Relaxed structures from a DFT study of Ta substituting for Ni at the Σ5 (310)[001] symmetric tilt grain boundary in CsCl-type NiAl

They can include metastable forms and reference structures, such as a clean host or a free molecule. Learned potentials proposed many of the starting structures, and made any amorphous part.

A bicrystal and its third vector (Al84Ni83Ta), relaxed in r2SCAN:
168
Lattice="8.5913 0 0 0 9.056 0 -0.0001 0 26.2598" pbc="T T T"
Ni 0.002 0.997 0.001
Ni 2.868 1.001 0.001
Ni 5.727 1.001 0.001
Al 1.433 5.387 0.001
Al 4.297 5.388 0.001
Al 7.162 5.387 0.001
Ni 0.002 7.186 1.182
Ni 2.865 7.184 1.183
Ni 5.729 7.184 1.183
Al 1.433 2.7 1.272
Al 4.297 2.702 1.272
Al 7.162 2.7 1.272
Al 1.434 9.044 1.853
Al 4.297 9.045 1.853
Al 7.161 9.044 1.853
Ni 0.002 4.562 2.003
Ni 2.865 4.563 2.004
Ni 5.73 4.563 2.004
Al 1.433 6.327 2.919
Al 4.297 6.327 2.92
Al 7.162 6.327 2.919
Ni 0.002 1.756 2.961
Ni 2.866 1.758 2.96
Ni 5.729 1.758 2.96
Ni 0.002 8.158 3.741
Ni 2.863 8.16 3.741
Ni 5.731 8.16 3.741
Al 1.432 3.613 3.846
Al 4.297 3.614 3.845
Al 7.162 3.613 3.846
Al 1.431 0.88 4.727
Al 4.297 0.881 4.728
Al 7.164 0.88 4.727
Ni 0.002 5.419 4.731
Ni 2.862 5.423 4.74
Ni 5.732 5.423 4.74
Al 1.429 7.246 5.6
Al 4.297 7.248 5.592
Al 7.166 7.246 5.6
Ni 0.002 2.689 5.668
Ni 2.862 2.692 5.661
Ni 5.733 2.692 5.661
Al 4.297 4.507 6.544
Ni 0.002 9.047 6.523
Ni 2.859 9.044 6.513
Ni 5.735 9.044 6.513
Al 1.429 4.513 6.55
Al 7.165 4.513 6.55
Ni 0.002 6.342 7.434
Ni 2.868 6.331 7.407
Ni 5.727 6.331 7.407
Al 1.437 1.785 7.469
Al 4.297 1.792 7.452
Al 7.158 1.785 7.469
Al 1.434 8.155 8.331
Al 4.297 8.159 8.303
Al 7.161 8.155 8.331
Ni 0.002 3.596 8.372
Ni 2.865 3.597 8.365
Ni 5.73 3.597 8.365
Al 4.297 5.381 9.249
Ni 0.002 0.914 9.293
Ni 2.908 0.908 9.292
Ni 5.687 0.908 9.292
Al 1.433 5.414 9.252
Al 7.162 5.414 9.252
Ni 2.91 7.23 10.058
Ni 5.684 7.23 10.058
Ni 0.002 7.273 10.143
Al 1.442 2.707 10.186
Al 4.297 2.719 10.214
Al 7.153 2.707 10.186
Al 1.534 9.043 11.034
Al 7.061 9.043 11.034
Ni 0.002 4.465 11.111
Ni 2.842 4.477 11.138
Ni 5.753 4.477 11.138
Al 4.297 9.031 11.203
Al 4.297 6.347 11.844
Al 1.448 6.378 11.842
Al 7.147 6.378 11.842
Ni 0.002 1.774 11.918
Ni 2.86 1.82 11.941
Ni 5.735 1.82 11.941
Al 1.41 3.607 13.131
Al 4.297 3.634 13.131
Al 7.184 3.607 13.131
Ni 2.906 8.099 13.131
Ni 5.689 8.099 13.131
Ta 0.002 8.473 13.131
Ni 0.002 1.774 14.343
Ni 2.86 1.82 14.32
Ni 5.735 1.82 14.32
Al 4.297 6.347 14.417
Al 1.448 6.378 14.42
Al 7.147 6.378 14.42
Ni 2.842 4.477 15.124
Ni 5.753 4.477 15.124
Al 4.297 9.031 15.059
Ni 0.002 4.465 15.15
Al 1.534 9.043 15.227
Al 7.061 9.043 15.227
Al 4.297 2.719 16.047
Al 1.442 2.707 16.075
Al 7.153 2.707 16.075
Ni 0.002 7.272 16.118
Ni 2.911 7.23 16.204
Ni 5.684 7.23 16.204
Ni 0.002 0.914 16.969
Ni 2.908 0.908 16.969
Ni 5.687 0.908 16.969
Al 1.433 5.413 17.009
Al 4.297 5.381 17.013
Al 7.162 5.413 17.009
Ni 0.002 3.596 17.889
Ni 2.865 3.597 17.897
Ni 5.73 3.597 17.897
Al 1.434 8.155 17.931
Al 7.161 8.155 17.931
Al 4.297 8.158 17.958
Al 1.437 1.784 18.792
Al 4.297 1.792 18.809
Al 7.158 1.784 18.792
Ni 0.002 6.342 18.827
Ni 2.868 6.331 18.854
Ni 5.727 6.331 18.854
Al 1.429 4.513 19.711
Al 4.297 4.507 19.717
Al 7.165 4.513 19.711
Ni 0.002 9.047 19.739
Ni 2.859 9.044 19.748
Ni 5.735 9.044 19.748
Ni 0.002 2.688 20.593
Ni 2.862 2.691 20.601
Ni 5.733 2.691 20.601
Al 1.429 7.245 20.662
Al 4.297 7.248 20.669
Al 7.166 7.245 20.662
Al 1.431 0.88 21.534
Al 4.297 0.881 21.534
Al 7.164 0.88 21.534
Ni 0.002 5.419 21.53
Ni 2.862 5.423 21.521
Ni 5.732 5.423 21.521
Al 1.432 3.612 22.415
Al 4.297 3.614 22.416
Al 7.162 3.612 22.415
Ni 0.002 8.158 22.52
Ni 2.864 8.159 22.52
Ni 5.731 8.159 22.52
Ni 0.002 1.756 23.301
Ni 2.866 1.758 23.301
Ni 5.729 1.758 23.301
Al 1.433 6.327 23.342
Al 4.297 6.327 23.342
Al 7.162 6.327 23.342
Ni 0.002 4.562 24.259
Ni 2.865 4.563 24.257
Ni 5.73 4.563 24.257
Al 1.434 9.044 24.408
Al 4.297 9.044 24.409
Al 7.161 9.044 24.408
Al 1.433 2.7 24.989
Al 4.297 2.702 24.99
Al 7.162 2.7 24.989
Ni 0.002 7.185 25.079
Ni 2.865 7.184 25.078
Ni 5.729 7.184 25.078

A bicrystal and its third vector (Al28Ni27Ta), relaxed in r2SCAN:
56
Lattice="2.8638 0 -0.0001 0 9.056 -0.0003 -0.0005 -0.001 26.4468" pbc="T T T"
Ni 0.001 1 0
Al 1.433 5.4 0
Ni 0.001 7.198 1.186
Al 1.433 2.703 1.27
Al 1.433 9.054 1.862
Ni 0.001 4.574 1.995
Al 1.433 6.335 2.921
Ni 0.001 1.766 2.963
Al 1.433 3.627 3.833
Ni 0.001 8.16 3.762
Al 1.433 0.887 4.727
Ni 0.001 5.424 4.735
Ni 0.001 2.712 5.633
Al 1.433 7.239 5.618
Ni 0.001 9.046 6.51
Al 1.433 4.522 6.555
Al 1.433 1.818 7.43
Ni 0.001 6.326 7.455
Al 1.433 8.155 8.33
Ni 0.001 3.619 8.379
Ni 0.001 0.968 9.226
Al 1.433 5.404 9.296
Al 1.433 2.735 10.213
Ni 0.002 7.237 10.151
Al 1.433 0.032 10.947
Ni 0.001 4.456 11.218
Al 1.433 6.362 11.909
Ni 0.001 1.795 11.998
Al 1.433 3.601 13.225
Ta 0.001 8.478 13.224
Ni 0 1.794 14.45
Al 1.432 6.362 14.539
Ni 0 4.456 15.231
Al 1.432 0.032 15.503
Al 1.432 2.735 16.235
Ni 0 7.237 16.298
Ni 0 0.968 17.222
Al 1.432 5.404 17.153
Ni 0 3.619 18.069
Al 1.432 8.155 18.118
Al 1.432 1.818 19.018
Ni 0 6.326 18.994
Al 1.432 4.522 19.893
Ni 0 9.046 19.938
Ni 0 2.712 20.815
Al 1.432 7.239 20.83
Al 1.432 0.888 21.721
Ni 0 5.425 21.714
Al 1.432 3.627 22.615
Ni 0 8.16 22.686
Ni 0 1.768 23.485
Al 1.432 6.337 23.529
Ni 0 4.575 24.452
Al 1.432 -0.001 24.583
Al 1.432 2.704 25.178
Ni 0 7.201 25.264
